Relaxed structures from a DFT study of these cases:
- a Ga dangling bond (backed by two Sb and one O) with added H near the interface of Al2O3 on Ga-terminated GaSb(001)
- a Ga dangling bond (backed by two Sb and one O) near the interface of Al2O3 on Ga-terminated GaSb(001)

They can include metastable forms and reference structures, such as a clean host or a free molecule. Learned potentials proposed many of the starting structures, and made any amorphous part.

A periodic cell (Al62Ga48H3O104Sb40, net moment 1 μB), relaxed in r2SCAN:
257
Lattice="12.2634 0 0 0 12.2634 0 -0.6517 0.1208 28.6474" pbc="T T T"
O 9.076 8.49 0.026
Ga 2.762 6.551 0.324
Ga 0.246 8.51 0.35
Ga 5.925 2.78 0.355
Ga 7.231 9.12 0.385
Ga 8.478 6.602 0.488
H 7.159 7.531 1.062
Sb 10.735 1.867 1.401
Sb 4.185 1.381 1.723
Sb 4.558 7.963 1.673
Sb 7.418 4.481 1.813
Sb 1.35 10.567 1.759
Sb 7.942 11.126 1.77
Sb 1.621 4.705 1.871
Sb 10.662 7.4 1.904
Ga 11.942 12.223 3.058
Ga 9.158 3.069 3.235
Ga 5.794 6.154 3.214
Ga 5.946 12.159 3.156
Ga 9.138 9.223 3.271
Ga 2.993 3.026 3.409
Ga 2.981 9.183 3.355
Ga 12.183 6.009 3.452
Sb 1.288 1.452 4.734
Sb 7.473 1.511 4.651
Sb 7.508 7.628 4.731
Sb 10.617 10.744 4.838
Sb 10.592 4.545 4.904
Sb 4.483 4.601 4.898
Sb 1.458 7.637 4.868
Sb 4.49 10.721 4.863
Ga 8.926 12.231 6.223
Ga 6.07 3.037 6.303
Ga 9.026 6.147 6.338
Ga -0.082 9.203 6.334
Ga 2.908 12.248 6.323
Ga -0.119 3.022 6.372
Ga 2.933 6.097 6.424
Ga 6.022 9.132 6.366
Sb 10.208 1.781 7.645
Sb 4.482 1.535 7.813
Sb 10.638 7.666 7.826
Sb 1.407 4.552 7.938
Sb 7.508 4.589 7.882
Sb 4.48 7.597 7.949
Sb 1.478 10.638 7.902
Sb 7.55 10.707 7.891
H 11.293 0.571 8.685
Ga 2.995 3.017 9.418
Ga 5.961 6.019 9.449
Ga -0.139 6.136 9.412
Ga 9.161 9.192 9.379
Ga 5.985 12.265 9.372
Ga 8.954 3.132 9.52
Ga 2.914 9.084 9.46
Ga 0.086 12.006 9.639
Sb 7.644 7.559 10.787
Sb 4.436 10.722 10.85
Sb 1.487 1.515 10.981
Sb 7.462 1.523 11.03
Sb 10.624 4.607 10.959
Sb 4.484 4.462 11.068
Sb 1.353 7.591 11.081
Sb 10.652 10.616 11.084
Ga 6.089 9.145 12.114
Ga -0.054 3.1 12.447
Ga 9.065 6.109 12.493
Ga 2.994 12.235 12.486
Ga 9.116 12.284 12.459
Ga 2.904 5.98 12.557
Ga -0.157 9.119 12.724
Ga 5.945 2.946 12.776
Sb 4.698 7.582 13.656
Sb 7.45 10.668 13.723
Sb 10.658 1.605 13.954
Sb 7.623 4.617 14.137
Sb 1.458 10.786 14.093
Sb 1.393 4.466 14.21
Sb 10.402 7.644 14.234
Sb 4.303 1.351 14.291
Ga 3.419 9.3 15.097
Ga 5.713 11.658 15.423
Ga 0.063 0.329 15.525
Ga 8.463 9.052 15.504
Ga 9.474 3.336 15.588
Ga 11.834 5.891 15.565
Ga 6.276 6.444 15.561
Ga 2.422 2.509 15.88
O 2.376 7.885 16.023
O 4.825 10.096 16.119
O 5.98 2.913 16.329
O 4.433 5.612 16.312
O 6.939 8.168 16.255
O 10.749 4.573 16.363
O -0.355 9.434 16.384
O 1.154 1.351 16.602
O 6.984 12.33 16.643
Al 0.868 8.333 16.845
O 9.034 10.26 16.919
O 8.767 2.317 16.977
H 3.152 3.204 17.037
Al 3.394 6.803 17.024
Al 7.066 1.794 17.098
Al 5.412 4.329 17.111
O 11.316 12.164 17.084
O 0.316 6.693 17.201
Al 10.788 10.488 17.17
O 6.714 5.534 17.312
Al 5.781 8.975 17.405
O 4.244 8.162 17.84
O 11.27 2.455 17.873
Al 11.471 4.155 17.928
Al 7.855 11.222 17.938
O 6.214 10.508 18.266
Al 0.117 1 18.36
O 1.574 8.934 18.382
Al 9.742 1.702 18.476
O 0.922 4.279 18.489
O 9.081 6.935 18.507
O 4.595 3.858 18.648
O 2.723 6.197 18.578
Al 7.466 6.43 18.608
O 8.543 0.341 18.751
O 6.44 1.857 18.755
O 1.127 11.727 18.815
O 4.076 0.483 18.892
Al 0.779 6.062 18.879
O 6.539 7.941 18.894
O 11.12 10.133 18.878
O 11.202 5.434 19.109
Al 3.185 8.733 19.119
Al 4.774 2.121 19.18
Al 0.586 10.149 19.2
O 1.537 1.744 19.402
Al 5.148 11.32 19.471
Al 3.688 5.049 19.569
O 3.568 10.381 19.634
Al 2.478 0.216 19.678
O 8.855 2.696 19.69
O 8.323 10.098 19.671
O 11.011 1.041 19.761
Al 10.171 6.65 19.776
Al 1.164 3.338 19.967
Al 7.622 1.294 20.102
O 7.423 5.42 20.117
Al 9.963 9.903 20.145
Al 7.005 9.016 20.177
O 0.751 6.992 20.345
O 6.134 0.163 20.648
O 2.6 4.178 20.64
O 10.17 8.251 20.609
O 4.755 5.94 20.675
O 5.724 10.046 20.789
O 4.199 2.197 20.857
Al 8.066 3.886 20.948
O 3.274 8.264 20.889
O 0.811 9.737 20.856
Al 10.305 1.815 21.248
O 6.899 2.603 21.25
O -0.062 3.553 21.2
O 2.682 11.796 21.393
O 8.847 0.708 21.454
Al 6.465 6.136 21.538
O 10.369 6.078 21.576
Al 3.408 10.105 21.576
O 7.15 7.895 21.661
Al 1.322 7.993 21.661
O 10.504 10.615 21.731
O 9.568 3.46 21.855
Al 3.839 6.865 21.886
Al 5.528 1.873 21.967
Al 10.941 4.499 21.982
Al 3.054 3.125 22.056
Al 6.182 11.294 22.072
O 1.778 1.863 22.216
Al 10.523 7.699 22.226
Al -0.08 10.201 22.298
O 7.316 4.887 22.475
Al 9.203 11.626 22.468
O 7.775 10.53 22.569
O 11.372 1.585 22.708
O 2.297 6.645 22.689
O -0.212 8.404 22.714
Al 1.997 0.275 22.826
O 2.207 9.345 22.824
O 4.666 10.635 22.876
O 5.186 6.566 22.995
O 6.153 0.639 23.109
Al 0.45 2.857 23.063
Al 7.688 8.814 23.134
O 4.508 2.864 23.168
O 1.973 3.963 23.277
O 0.52 11.58 23.287
O 9.287 8.019 23.467
O 11.615 4.291 23.573
O 9.876 12.137 23.974
O 3.296 0.487 24.074
Al 7.818 4.419 24.053
Al 2.081 5.508 24.094
Al 11.601 0.486 24.163
Al 4.239 11.276 24.441
Al 1.946 9.127 24.534
Al 6.947 1.287 24.578
Al 3.999 2.056 24.637
O 8.072 2.721 24.601
O 9.186 5.339 24.623
Al 5.089 5.897 24.614
O 6.909 9.027 24.684
O 0.52 1.813 24.751
Al 9.494 7.017 24.966
O 6.456 4.91 25.14
O 3.577 5.141 25.056
Al 11.349 4.977 25.181
O 2.982 10.349 25.201
O 7.632 12.104 25.193
O 0.817 5.609 25.305
O 2.325 7.588 25.306
O 0.398 9.135 25.409
O 5.459 1.634 25.533
O 11.086 6.791 25.578
Al 9.413 12.011 25.735
O 5.145 7.232 25.757
Al 7.007 10.482 25.824
O 5.36 11.314 25.808
O 11.296 11.829 25.817
O 3.002 2.652 25.906
Al 0.526 7.304 26.033
Al 9.187 2.954 26.119
O 10.749 3.698 26.214
O 8.619 7.837 26.18
Al 1.289 2.333 26.264
Al 6.771 7.809 26.3
Al -0.139 10.451 26.498
O 8.753 10.529 26.483
Al 3.59 7.5 26.577
O 9.199 1.271 26.707
Al 3.179 4.373 26.738
Al 5.165 0.493 26.923
Al 6.564 4.651 26.955
Al 3.013 10.503 26.98
O 1.412 3.859 27.246
O 6.419 9.314 27.16
O 7.893 3.491 27.252
Al 9.289 9.091 27.273
O 1.332 10.964 27.313
O 4.929 3.999 27.43
O 6.968 6.321 27.435
O 3.111 6.047 27.496
O 3.481 8.947 27.484
O 11.003 9.466 27.504
O 3.619 12.11 27.533
O 0.82 1.477 27.782
O 0.689 7.473 27.872
O 6.225 1.307 28.111
Ga 8.101 1.674 28.26
Ga 1.835 0.127 28.635
Ga 0.259 3.144 28.643

A periodic cell (Al62Ga48H3O104Sb40, charge -1), relaxed in r2SCAN:
257
Lattice="12.2634 0 0 0 12.2634 0 -0.6517 0.1208 28.6474" pbc="T T T"
Ga 0.921 3.007 0.018
O 9.075 8.475 0.03
Ga 2.515 12.261 0.005
Ga 2.763 6.542 0.331
Ga 5.933 2.767 0.364
Ga 0.251 8.495 0.364
Ga 7.221 9.106 0.402
Ga 8.489 6.588 0.5
H 7.176 7.508 1.082
Sb 10.741 1.849 1.407
Sb 4.574 7.958 1.658
Sb 4.23 1.358 1.763
Sb 7.438 4.454 1.815
Sb 1.379 10.551 1.752
Sb 7.963 11.107 1.783
Sb 1.63 4.693 1.883
Sb 10.675 7.359 1.923
Ga 11.972 12.206 3.051
Ga 5.811 6.147 3.191
Ga 6.013 12.15 3.231
Ga 9.158 3.031 3.263
Ga 9.158 9.2 3.284
Ga 3.015 3.022 3.422
Ga 3.008 9.171 3.36
Ga 12.182 5.961 3.5
Sb 1.287 1.454 4.722
Sb 7.519 7.593 4.723
Sb 7.547 1.483 4.757
Sb 10.652 10.726 4.818
Sb 4.508 4.619 4.883
Sb 1.476 7.619 4.87
Sb 4.501 10.704 4.886
Sb 10.591 4.48 4.957
Ga 6.051 3.034 6.32
Ga -0.069 9.191 6.325
Ga 2.865 12.219 6.314
Ga 9.056 12.204 6.334
Ga -0.143 2.928 6.45
Ga 2.949 6.084 6.43
Ga 9.02 6.114 6.359
Ga 6.016 9.072 6.367
Sb 4.384 1.567 7.767
Sb 10.654 7.641 7.821
Sb 7.603 10.593 7.847
Sb 1.401 4.546 7.928
Sb 7.542 4.532 7.907
Sb 1.418 10.665 7.921
H 7.478 1.427 7.987
Sb 10.546 1.442 7.97
Sb 4.454 7.598 7.978
Ga 6.511 0.491 8.889
Ga 2.953 3.02 9.43
Ga -0.109 6.147 9.412
Ga 9.174 9.141 9.388
Ga -0.109 12.21 9.444
Ga 9.064 3.056 9.516
Ga 5.993 6.009 9.451
Ga 2.963 9.193 9.535
Sb 4.59 10.92 10.648
Sb 7.625 7.572 10.818
Sb 1.432 1.498 10.953
Sb 10.644 4.635 10.959
Sb 10.646 10.681 11.011
Sb 7.503 1.585 11.105
Sb 4.48 4.46 11.058
Sb 1.377 7.621 11.063
Ga 6.01 9.219 12.028
Ga -0.047 3.119 12.441
Ga 3.012 12.163 12.368
Ga 2.911 6 12.549
Ga 9.069 6.118 12.49
Ga 9.109 12.28 12.476
Ga -0.147 9.171 12.665
Ga 5.923 2.962 12.798
Sb 4.711 7.61 13.629
Sb 7.433 10.65 13.697
Sb 10.666 1.612 13.951
Sb 7.625 4.631 14.137
Sb 1.471 10.805 14.065
Sb 4.25 1.322 14.228
Sb 1.409 4.471 14.211
Sb 10.416 7.679 14.203
Ga 3.42 9.311 15.077
Ga 5.707 11.668 15.387
Ga 0.068 0.337 15.515
Ga 11.842 5.908 15.538
Ga 6.281 6.466 15.544
Ga 8.462 9.063 15.485
Ga 9.475 3.342 15.576
Ga 2.431 2.496 15.866
O 2.375 7.899 16.016
O 4.827 10.106 16.112
O 5.972 2.926 16.328
O 10.753 4.591 16.345
O 4.419 5.619 16.3
O 6.947 8.179 16.262
O -0.353 9.455 16.389
O 6.973 0.085 16.623
O 1.15 1.355 16.61
Al 0.867 8.348 16.836
O 9.03 10.277 16.911
O 8.764 2.328 16.975
H 3.173 3.162 17.035
Al 3.392 6.816 17.01
Al 7.059 1.81 17.087
Al 5.402 4.345 17.098
O 11.312 12.18 17.084
O 0.314 6.708 17.194
Al 10.783 10.505 17.168
O 6.699 5.549 17.311
Al 5.778 8.992 17.392
O 4.245 8.171 17.833
O 11.268 2.474 17.875
Al 11.474 4.173 17.908
Al 7.843 11.248 17.902
Al 0.118 1.012 18.342
O 6.216 10.522 18.262
O 1.573 8.94 18.38
Al 9.739 1.711 18.468
O 0.925 4.294 18.478
O 9.071 6.939 18.513
O 4.594 3.871 18.644
O 2.725 6.216 18.575
Al 7.455 6.438 18.606
O 8.538 0.345 18.744
O 6.433 1.855 18.749
O 1.125 11.737 18.816
O 4.07 0.486 18.89
Al 0.779 6.077 18.867
O 6.531 7.948 18.897
O 11.118 10.144 18.877
O 11.203 5.443 19.1
Al 3.185 8.73 19.115
Al 4.765 2.13 19.164
Al 0.584 10.157 19.194
O 1.533 1.756 19.4
Al 5.145 11.324 19.468
Al 3.685 5.059 19.563
O 3.571 10.377 19.636
Al 2.472 0.231 19.678
O 8.847 2.699 19.686
O 8.324 10.098 19.686
O 11.007 1.05 19.755
Al 10.17 6.653 19.772
Al 1.159 3.353 19.956
Al 7.618 1.298 20.094
O 7.416 5.422 20.116
Al 9.964 9.906 20.143
Al 7.008 9.019 20.176
O 0.751 6.993 20.343
O 2.597 4.186 20.634
O 10.182 8.252 20.605
O 6.119 0.174 20.655
O 4.751 5.944 20.676
O 4.194 2.203 20.845
O 5.729 10.053 20.786
Al 8.059 3.887 20.944
O 3.269 8.264 20.89
O 0.809 9.74 20.851
Al 10.303 1.815 21.243
O 6.896 2.601 21.248
O -0.062 3.558 21.196
O 8.845 0.708 21.449
O 2.678 11.799 21.389
Al 6.462 6.137 21.537
O 10.366 6.079 21.573
Al 3.4 10.107 21.57
O 7.147 7.896 21.664
Al 1.322 7.995 21.657
O 10.504 10.616 21.733
O 9.566 3.461 21.849
Al 3.836 6.866 21.887
Al 5.524 1.856 21.951
Al 3.053 3.126 22.048
Al 10.938 4.5 21.978
Al 6.18 11.292 22.071
O 1.777 1.863 22.219
Al 10.523 7.7 22.223
Al -0.079 10.201 22.296
O 7.309 4.885 22.474
Al 9.201 11.626 22.466
O 7.773 10.532 22.575
O 11.371 1.587 22.706
O 2.294 6.647 22.69
O -0.212 8.404 22.712
Al 1.994 0.275 22.826
O 2.199 9.348 22.822
O 4.66 10.631 22.871
O 5.182 6.564 22.998
O 6.151 0.633 23.11
Al 0.45 2.858 23.061
Al 7.686 8.815 23.136
O 4.505 2.852 23.159
O 1.972 3.966 23.272
O 0.517 11.581 23.285
O 9.288 8.022 23.465
O 11.614 4.293 23.568
O 9.871 12.142 23.972
O 3.294 0.48 24.073
Al 7.812 4.415 24.052
Al 2.081 5.508 24.096
Al 11.598 0.485 24.163
Al 4.237 11.269 24.438
Al 1.941 9.121 24.533
Al 6.945 1.28 24.578
Al 3.998 2.05 24.632
O 8.068 2.715 24.596
O 9.178 5.341 24.613
Al 5.088 5.894 24.617
O 6.907 9.022 24.686
O 0.516 1.811 24.756
Al 9.491 7.016 24.964
O 6.452 4.903 25.143
O 3.577 5.136 25.056
Al 11.348 4.973 25.177
O 2.978 10.344 25.195
O 7.629 12.097 25.198
O 0.815 5.601 25.306
O 2.324 7.579 25.3
O 0.395 9.127 25.411
O 5.455 1.626 25.53
O 11.084 6.786 25.571
Al 9.411 12.004 25.734
O 5.145 7.228 25.761
Al 7.006 10.473 25.83
O 5.357 11.306 25.805
O 11.293 11.817 25.813
O 3 2.649 25.9
Al 0.523 7.297 26.037
Al 9.182 2.945 26.117
O 10.739 3.694 26.2
O 8.619 7.831 26.181
Al 1.291 2.324 26.273
Al 6.771 7.8 26.313
Al -0.141 10.442 26.505
O 8.756 10.519 26.481
Al 3.586 7.493 26.576
O 9.202 1.263 26.703
Al 3.178 4.365 26.742
Al 5.168 0.485 26.922
Al 6.561 4.643 26.962
Al 3.007 10.499 26.974
O 7.89 3.483 27.246
O 6.421 9.308 27.167
O 1.412 3.85 27.251
Al 9.287 9.083 27.282
O 1.33 10.961 27.306
O 4.926 3.989 27.434
O 6.967 6.313 27.441
O 3.108 6.04 27.494
O 3.476 8.944 27.472
O 11.003 9.454 27.514
O 3.619 12.104 27.528
O 0.845 1.466 27.796
O 0.689 7.462 27.871
O 6.232 1.294 28.104
Ga 8.107 1.663 28.268

A periodic cell (Al62Ga48H3O104Sb40, net moment 1 μB), relaxed in r2SCAN:
257
Lattice="12.2634 0 0 0 12.2634 0 -0.6517 0.1208 28.6474" pbc="T T T"
Ga 0.915 3.01 0.004
O 9.085 8.473 0.039
Ga 2.762 6.542 0.327
Ga 5.931 2.764 0.359
Ga 0.253 8.494 0.36
Ga 7.233 9.107 0.397
Ga 8.483 6.584 0.492
H 7.17 7.511 1.071
Sb 10.729 1.845 1.406
Sb 4.568 7.959 1.659
Sb 4.224 1.359 1.76
Sb 7.431 4.455 1.814
Sb 1.376 10.55 1.751
Sb 7.958 11.103 1.792
Sb 1.621 4.691 1.877
Sb 10.67 7.357 1.915
Ga 11.958 12.2 3.04
Ga 5.803 6.142 3.189
Ga 6.001 12.148 3.229
Ga 9.15 3.03 3.257
Ga 9.15 9.19 3.285
Ga 3.003 3.018 3.417
Ga 2.998 9.168 3.359
Ga 12.178 5.957 3.496
Sb 1.275 1.451 4.714
Sb 7.51 7.586 4.72
Sb 7.539 1.482 4.75
Sb 10.644 10.721 4.813
Sb 10.586 4.477 4.95
Sb 4.496 4.612 4.878
Sb 1.467 7.614 4.868
Sb 4.493 10.702 4.884
Ga 6.045 3.026 6.325
Ga -0.078 9.185 6.328
Ga 2.851 12.219 6.311
Ga 9.05 12.206 6.333
Ga -0.145 2.926 6.449
Ga 2.943 6.079 6.434
Ga 9.013 6.108 6.36
Ga 6.01 9.07 6.367
Sb 4.369 1.565 7.763
Sb 10.644 7.637 7.818
Sb 7.598 10.592 7.839
Sb 1.393 4.545 7.924
Sb 7.534 4.531 7.903
Sb 1.408 10.665 7.916
H 7.471 1.43 7.983
Sb 10.541 1.446 7.966
Sb 4.447 7.598 7.973
Ga 6.51 0.496 8.893
Ga 2.948 3.018 9.439
Ga -0.114 6.148 9.419
Ga 9.166 9.145 9.393
Ga 9.058 3.057 9.526
Ga 5.985 6.009 9.461
Ga 2.956 9.194 9.543
Ga -0.113 12.211 9.453
Sb 4.585 10.926 10.635
Sb 7.621 7.571 10.814
Sb 1.426 1.498 10.954
Sb 10.636 4.638 10.957
Sb 10.64 10.679 11.01
Sb 7.497 1.587 11.105
Sb 4.476 4.459 11.058
Sb 1.37 7.625 11.061
Ga 6.003 9.223 12.041
Ga 3.016 12.159 12.381
Ga -0.054 3.12 12.453
Ga 9.061 6.121 12.504
Ga 9.106 12.279 12.489
Ga 2.904 6 12.557
Ga -0.156 9.169 12.676
Ga 5.919 2.961 12.812
Sb 4.709 7.605 13.624
Sb 7.433 10.648 13.7
Sb 10.664 1.609 13.954
Sb 7.62 4.626 14.139
Sb 1.468 10.799 14.063
Sb 4.255 1.321 14.233
Sb 1.405 4.473 14.21
Sb 10.412 7.677 14.207
Ga 3.421 9.305 15.087
Ga 5.709 11.663 15.407
Ga 0.069 0.332 15.524
Ga 8.457 9.059 15.498
Ga 9.476 3.34 15.588
Ga 11.839 5.909 15.552
Ga 6.275 6.458 15.562
Ga 2.431 2.496 15.873
O 2.378 7.896 16.017
O 4.823 10.101 16.112
O 5.976 2.922 16.325
O 10.755 4.586 16.349
O 4.434 5.625 16.302
O 6.936 8.175 16.258
O -0.354 9.445 16.378
O 6.976 0.077 16.629
O 1.154 1.355 16.605
Al 0.869 8.345 16.839
O 9.03 10.271 16.911
O 8.762 2.326 16.977
H 3.172 3.184 17.027
Al 3.393 6.813 17.019
Al 7.058 1.803 17.092
Al 5.407 4.338 17.105
O 11.316 12.17 17.082
O 0.318 6.704 17.192
Al 10.786 10.495 17.166
O 6.708 5.542 17.312
Al 5.778 8.984 17.406
O 4.243 8.17 17.84
O 11.265 2.465 17.87
Al 11.474 4.164 17.916
Al 7.849 11.233 17.925
O 6.21 10.52 18.26
Al 0.112 1.006 18.358
O 1.573 8.941 18.379
Al 9.736 1.711 18.475
O 0.924 4.286 18.482
O 9.076 6.936 18.508
O 4.591 3.865 18.644
O 2.723 6.205 18.574
Al 7.461 6.434 18.61
O 8.537 0.347 18.745
O 6.433 1.857 18.752
O 1.123 11.734 18.818
O 4.069 0.485 18.892
Al 0.779 6.069 18.871
O 6.537 7.947 18.894
O 11.119 10.135 18.874
O 11.204 5.443 19.097
Al 3.183 8.733 19.121
Al 4.766 2.126 19.174
Al 0.584 10.154 19.199
O 1.531 1.752 19.402
Al 5.144 11.324 19.472
Al 3.685 5.054 19.568
O 3.569 10.38 19.64
Al 2.472 0.226 19.682
O 8.846 2.701 19.687
O 8.324 10.1 19.668
O 11.006 1.049 19.757
Al 10.17 6.652 19.773
Al 1.16 3.348 19.964
Al 7.617 1.298 20.099
O 7.417 5.422 20.118
Al 9.964 9.904 20.143
Al 7.01 9.017 20.178
O 0.751 6.993 20.341
O 2.597 4.183 20.639
O 10.169 8.251 20.608
O 6.122 0.172 20.654
O 4.751 5.944 20.675
O 5.733 10.052 20.784
O 4.194 2.201 20.852
Al 8.06 3.887 20.949
O 3.269 8.265 20.892
O 0.809 9.737 20.854
Al 10.303 1.815 21.25
O -0.066 3.555 21.198
O 6.895 2.602 21.251
O 2.674 11.798 21.394
O 8.845 0.707 21.451
Al 6.461 6.136 21.54
O 10.368 6.076 21.572
Al 3.394 10.107 21.576
O 7.148 7.895 21.663
Al 1.319 7.991 21.66
O 10.504 10.616 21.73
O 9.564 3.458 21.854
Al 3.836 6.866 21.888
Al 5.524 1.86 21.959
Al 10.937 4.498 21.984
Al 3.053 3.125 22.055
Al 6.18 11.291 22.071
O 1.776 1.863 22.22
Al 10.519 7.697 22.225
Al -0.079 10.198 22.298
O 7.313 4.887 22.476
Al 9.202 11.625 22.468
O 7.774 10.528 22.572
O 11.37 1.584 22.71
O 2.293 6.645 22.691
O -0.216 8.401 22.712
Al 1.992 0.275 22.831
O 2.195 9.346 22.825
O 4.66 10.629 22.87
O 5.183 6.563 22.997
O 6.151 0.632 23.112
Al 0.45 2.856 23.065
Al 7.686 8.812 23.137
O 4.505 2.853 23.165
O 1.971 3.964 23.277
O 0.516 11.578 23.289
O 9.285 8.014 23.469
O 11.612 4.289 23.574
O 9.872 12.137 23.975
O 3.294 0.479 24.077
Al 7.815 4.413 24.053
Al 2.081 5.507 24.098
Al 11.598 0.482 24.166
Al 4.238 11.267 24.438
Al 1.941 9.119 24.535
Al 6.947 1.279 24.579
Al 4 2.048 24.636
O 8.07 2.714 24.598
O 9.182 5.333 24.624
Al 5.089 5.891 24.616
O 6.909 9.021 24.689
O 0.518 1.807 24.756
Al 9.492 7.011 24.968
O 6.453 4.901 25.142
O 3.577 5.136 25.059
Al 11.349 4.971 25.183
O 2.981 10.339 25.199
O 7.63 12.096 25.201
O 0.816 5.601 25.309
O 2.324 7.578 25.304
O 0.395 9.125 25.414
O 5.458 1.625 25.535
O 11.084 6.784 25.579
Al 9.412 12.003 25.737
O 5.146 7.225 25.761
Al 7.008 10.473 25.831
O 5.357 11.302 25.809
O 11.293 11.817 25.818
O 3.002 2.646 25.905
Al 0.523 7.295 26.037
Al 9.187 2.947 26.114
O 10.747 3.691 26.213
O 8.619 7.829 26.185
Al 1.293 2.323 26.27
Al 6.771 7.8 26.307
Al -0.14 10.442 26.505
O 8.756 10.52 26.488
Al 3.588 7.49 26.577
O 9.203 1.265 26.704
Al 3.179 4.363 26.74
Al 5.168 0.482 26.923
Al 6.561 4.641 26.957
Al 3.012 10.494 26.977
O 7.892 3.482 27.249
O 6.425 9.305 27.169
O 1.412 3.849 27.25
Al 9.289 9.082 27.282
O 1.333 10.958 27.309
O 4.928 3.986 27.436
O 6.968 6.31 27.439
O 3.11 6.037 27.498
O 3.478 8.938 27.48
O 11.005 9.454 27.517
O 3.621 12.1 27.535
O 0.841 1.466 27.795
O 0.689 7.46 27.875
O 6.231 1.291 28.111
Ga 8.104 1.672 28.255
Ga 1.861 12.378 28.642
